Relaxed structures from a DFT study of La on Hf's site in a stack of monoclinic HfO2(001) between TiN(111) electrodes

They can include metastable forms and reference structures, such as a clean host or a free molecule. Learned potentials proposed many of the starting structures, and made any amorphous part.

A periodic cell (Hf71LaN60O144Ti80, net moment 0.4 μB), relaxed in r2SCAN:
356
Lattice="15.3412 0 0 0 10.3626 0 -0.6477 1.15 25.4566" pbc="T T T"
Ti 4.899 2.706 0.049
Ti 4.88 7.968 0.003
Ti 7.933 7.955 0.05
Ti 9.443 0.089 0.125
Ti 0.316 0.218 0.073
Ti 6.469 0.176 0.064
Ti 1.769 2.723 0.109
Ti 7.985 2.792 0.079
Ti 9.449 5.337 0.101
Ti 0.273 5.406 0.095
Ti 1.769 7.94 0.115
N 1.881 1 1.135
N 4.879 1.006 1.139
N 11.068 1.022 1.119
N 14.114 1.053 1.128
N 3.366 3.599 1.129
N 6.426 3.641 1.115
N 12.588 3.653 1.111
N 1.862 6.184 1.113
N 4.878 6.196 1.11
N 11.063 6.204 1.09
N 14.074 6.242 1.132
N 0.261 8.808 1.141
N 12.566 8.829 1.094
N 7.966 1.04 1.203
N 0.292 3.62 1.156
N 9.528 3.601 1.156
N 7.964 6.216 1.154
N 3.354 8.775 1.155
N 6.435 8.781 1.154
N 9.511 8.751 1.166
Ti 3.366 1.842 2.328
Ti 6.444 1.903 2.344
Ti 12.598 1.885 2.274
Ti 1.853 4.487 2.334
Ti 4.891 4.465 2.279
Ti 7.95 4.489 2.338
Ti 11.074 4.487 2.299
Ti 14.09 4.482 2.309
Ti 3.361 7.032 2.307
Ti 6.438 7.044 2.328
Ti 9.51 7.09 2.33
Ti 12.577 7.056 2.262
Ti 1.845 9.655 2.333
Ti 4.894 9.65 2.325
Ti 11.061 9.667 2.33
Ti 14.088 9.664 2.298
Ti 0.309 1.882 2.38
Ti 9.488 1.913 2.364
Ti 0.291 7.079 2.365
Ti 7.974 9.645 2.362
N 6.429 5.345 3.548
N 9.535 0.167 3.579
N 12.579 0.176 3.553
N 1.832 2.726 3.594
N 4.88 2.746 3.555
N 7.977 2.763 3.574
N 11.066 2.762 3.559
N 14.104 2.757 3.562
N 0.304 5.33 3.582
N 3.36 5.332 3.571
N 9.536 5.344 3.572
N 12.58 5.359 3.551
N 1.836 7.91 3.592
N 4.896 7.928 3.56
N 7.982 7.933 3.574
N 11.057 7.936 3.568
N 14.096 7.943 3.556
N 0.298 10.507 3.584
N 3.357 10.498 3.579
N 6.428 10.521 3.564
Ti 4.899 1.013 4.818
Ti 7.959 1.009 4.773
Ti 14.111 1.035 4.802
Ti 11.069 1.057 4.824
Ti 0.308 3.624 4.819
Ti 3.348 3.596 4.796
Ti 6.435 3.592 4.76
Ti 9.522 3.626 4.82
Ti 12.57 3.608 4.822
Ti 1.824 6.185 4.85
Ti 4.878 6.196 4.777
Ti 8.02 6.23 4.777
Ti 11.053 6.236 4.833
Ti 14.121 6.215 4.794
Ti 0.312 8.797 4.809
Ti 3.345 8.76 4.819
Ti 6.447 8.795 4.8
Ti 9.523 8.831 4.836
Ti 12.58 8.794 4.812
Ti 1.837 0.998 4.85
N 6.464 7.084 5.929
N 0.302 1.843 6.035
N 3.361 1.836 5.993
N 6.417 1.887 5.951
N 9.523 1.898 6
N 12.549 1.927 6.037
N 1.844 4.419 6.039
N 4.909 4.481 5.964
N 7.976 4.485 5.95
N 11.066 4.486 6.007
N 14.12 4.471 6
N 0.307 7.024 6.029
N 3.392 7.03 6.036
N 9.547 7.076 6.012
N 12.549 7.114 6.029
N 1.848 9.608 6.029
N 4.904 9.662 6.003
N 7.974 9.679 6.004
N 11.064 9.679 6.006
N 14.118 9.655 5.996
Ti 4.875 2.747 7.036
Ti 6.462 5.407 6.977
Ti 7.911 2.735 7.061
Ti 14.117 2.709 7.098
Ti 0.287 5.244 7.147
Ti 9.524 5.288 7.131
Ti 12.659 5.368 7.066
Ti 4.993 7.94 7.096
Ti 7.983 7.925 7.101
Ti 14.132 7.893 7.088
Ti 6.477 10.557 7.09
Ti 9.517 10.557 7.103
Ti 12.651 10.555 7.072
Ti 1.86 2.663 7.165
Ti 3.405 5.263 7.176
Ti 1.841 7.874 7.154
Ti 0.295 10.409 7.162
Ti 3.378 10.452 7.185
Ti 11.036 2.854 7.282
Ti 11.047 8.025 7.253
O 5.145 6.142 8.304
O 14.003 1.057 8.416
O 3.428 3.474 8.411
O 9.153 3.597 8.352
O 8.025 6.243 8.362
O 13.999 6.265 8.417
O 3.411 8.593 8.427
O 6.448 8.82 8.356
O 8.063 0.871 8.541
O 0.417 3.524 8.534
O 0.414 8.699 8.546
O 11.341 2.777 9.331
O 11.216 8.044 9.284
Hf 4.167 1.745 9.618
Hf 9.526 1.948 9.708
Hf 3.936 6.855 9.721
Hf 9.512 7.062 9.666
Hf 2.089 4.386 9.839
La 6.95 4.575 9.83
Hf 2.137 9.688 9.83
Hf 15.002 2.061 9.891
Hf 12.225 4.454 9.906
Hf 15.013 7.244 9.901
Hf 12.207 9.664 9.9
Hf 7.231 9.762 9.988
O 5.529 10.822 10.347
O 10.597 5.521 10.377
O 10.604 10.754 10.407
O 0.516 5.53 10.464
O 0.529 10.73 10.472
O 13.744 8.573 10.832
O 13.759 3.387 10.856
O 8.715 8.563 10.881
O 3.464 3.242 11.021
O 3.485 8.465 11.04
O 8.697 3.293 11.061
O 3.107 0.662 11.23
O 8.247 0.789 11.24
O 13.459 0.823 11.198
O 8.3 6.04 11.235
O 13.462 6.008 11.204
O 3.03 5.847 11.295
O 0.931 3.181 11.44
O 0.936 8.362 11.419
O 6.298 8.764 11.627
O 6.175 3.553 11.8
O 11.44 8.841 11.848
O 11.452 3.677 11.875
Hf 14.865 9.941 12.149
Hf 9.759 4.8 12.202
Hf 14.875 4.766 12.158
Hf 4.678 9.951 12.175
Hf 9.789 9.998 12.213
Hf 4.612 4.769 12.255
Hf 2.39 2.162 12.586
Hf 12.633 2.22 12.569
Hf 7.52 2.256 12.606
Hf 2.374 7.386 12.61
Hf 7.516 7.411 12.572
Hf 12.624 7.391 12.568
O 5.873 6.214 12.925
O 10.981 6.261 12.947
O 0.826 0.87 13.021
O 5.906 0.992 12.976
O 10.987 1.086 12.953
O 0.816 6.079 13.03
O 14.214 3.268 13.517
O 14.214 8.446 13.512
O 3.931 3.273 13.604
O 9.105 3.321 13.626
O 3.98 8.488 13.576
O 9.094 8.487 13.557
O 3.53 0.656 13.812
O 8.646 0.663 13.832
O 8.627 5.847 13.831
O 13.754 5.801 13.826
O 13.759 10.979 13.816
O 3.511 5.863 13.863
O 1.537 3.021 14.306
O 1.55 8.211 14.324
O 6.731 2.959 14.435
O 6.718 8.16 14.387
O 11.922 2.862 14.509
O 11.912 8.051 14.495
Hf -0.046 1.739 14.777
Hf 5.09 1.76 14.793
Hf 10.204 1.77 14.812
Hf -0.055 6.923 14.787
Hf 10.204 6.94 14.798
Hf 5.087 6.956 14.798
Hf 13.09 4.347 15.225
Hf 2.835 4.353 15.219
Hf 7.987 4.367 15.231
Hf 2.853 9.55 15.21
Hf 7.98 9.546 15.213
Hf 13.09 9.529 15.224
O 11.389 5.453 15.531
O 11.393 10.629 15.523
O 6.32 5.542 15.573
O 1.219 5.574 15.605
O 6.326 10.712 15.585
O 1.228 10.75 15.599
O 14.663 3.245 16.166
O 4.419 3.251 16.181
O 9.559 3.256 16.21
O 4.421 8.431 16.176
O 9.554 8.435 16.187
O 14.666 8.429 16.177
O 9.075 5.91 16.442
O 14.188 5.913 16.447
O 3.968 11.076 16.428
O 9.073 11.089 16.425
O 14.196 11.086 16.437
O 3.969 5.896 16.458
O 2.06 3.614 17.024
O 7.185 3.619 17.042
O 2.073 8.798 17.033
O 7.191 8.788 17.04
O 12.373 3.717 17.148
O 12.368 8.891 17.139
Hf 0.42 4.816 17.421
Hf 5.535 4.793 17.415
Hf 10.653 4.803 17.42
Hf 0.424 9.988 17.42
Hf 5.536 9.967 17.408
Hf 10.642 9.972 17.403
Hf 3.304 2.204 17.826
Hf 8.43 2.21 17.83
Hf 13.563 2.209 17.84
Hf 3.301 7.381 17.841
Hf 8.436 7.391 17.845
Hf 13.553 7.398 17.861
O 11.83 1.124 18.099
O 11.825 6.327 18.119
O 1.646 1.047 18.184
O 6.792 0.991 18.227
O 1.653 6.215 18.21
O 6.789 6.188 18.232
O -0.221 3.331 18.79
O 4.869 3.317 18.788
O 9.991 3.308 18.797
O -0.22 8.511 18.82
O 4.871 8.494 18.79
O 9.991 8.501 18.814
O 9.524 5.841 19.047
O 4.419 11.038 19.033
O 9.504 11.01 19.013
O 4.427 5.86 19.08
O 14.648 5.857 19.064
O 14.646 11.024 19.063
O 7.613 2.971 19.628
O 2.525 2.941 19.659
O 2.521 8.11 19.681
O 7.625 8.145 19.669
O 12.857 2.808 19.772
O 12.836 8.018 19.797
Hf 11.13 1.719 19.99
Hf 5.994 1.764 20.022
Hf 6.012 6.936 20.048
Hf 11.112 6.928 20.03
Hf 0.864 1.78 20.056
Hf 0.857 6.962 20.078
Hf 8.892 4.35 20.441
Hf 3.712 4.381 20.438
Hf 14.001 4.372 20.448
Hf 3.717 9.565 20.418
Hf 8.856 9.586 20.452
Hf 14.01 9.556 20.484
O 12.289 5.446 20.668
O 12.291 10.594 20.698
O 2.085 5.556 20.825
O 2.088 10.727 20.787
O 7.278 5.587 20.952
O 7.23 10.769 20.974
O 10.545 3.294 21.325
O 0.196 3.23 21.425
O 5.289 3.239 21.386
O 5.308 8.431 21.383
O 10.437 8.459 21.414
O 0.187 8.401 21.492
O 4.852 11.069 21.627
O 9.937 11.069 21.555
O 4.905 5.844 21.715
O -0.281 5.86 21.709
O 9.94 5.883 21.666
O -0.277 11.047 21.69
O 8.098 3.471 22.179
O 2.926 3.668 22.251
O 7.978 8.721 22.306
O 2.985 8.884 22.277
O 13.266 3.85 22.383
O 13.274 9.07 22.508
Hf 6.431 4.607 22.62
Hf 1.263 4.759 22.721
Hf 11.523 4.787 22.676
Hf 6.297 9.879 22.662
Hf 11.45 9.932 22.689
Hf 1.314 9.956 22.738
Hf 14.06 2.055 22.858
Hf 4.037 2.157 22.941
Hf 9.676 2.303 22.932
Hf 4.103 7.33 22.93
Hf 14.099 7.272 22.915
Hf 9.37 7.455 22.934
O 12.137 1.465 23.098
O 12.206 6.609 23.171
O 2.273 1.26 23.332
O 2.477 6.281 23.324
O 5.685 3.125 24.068
O 7.389 5.646 24.138
O 5.733 8.306 24.089
O -0.088 3.08 24.186
O 4.563 10.796 24.211
O 7.28 10.798 24.228
O 10.148 10.937 24.23
O 8.75 2.97 24.544
Ti 11.964 1.311 25.238
Ti 2.672 6.42 25.332
Ti 11.957 6.503 25.265
Ti 2.703 1.199 25.35
Ti 10.419 3.901 25.414
Ti 13.495 3.926 25.445
Ti 5.809 6.527 25.44
Ti 10.373 9.111 25.404
Ti 13.467 9.136 25.4
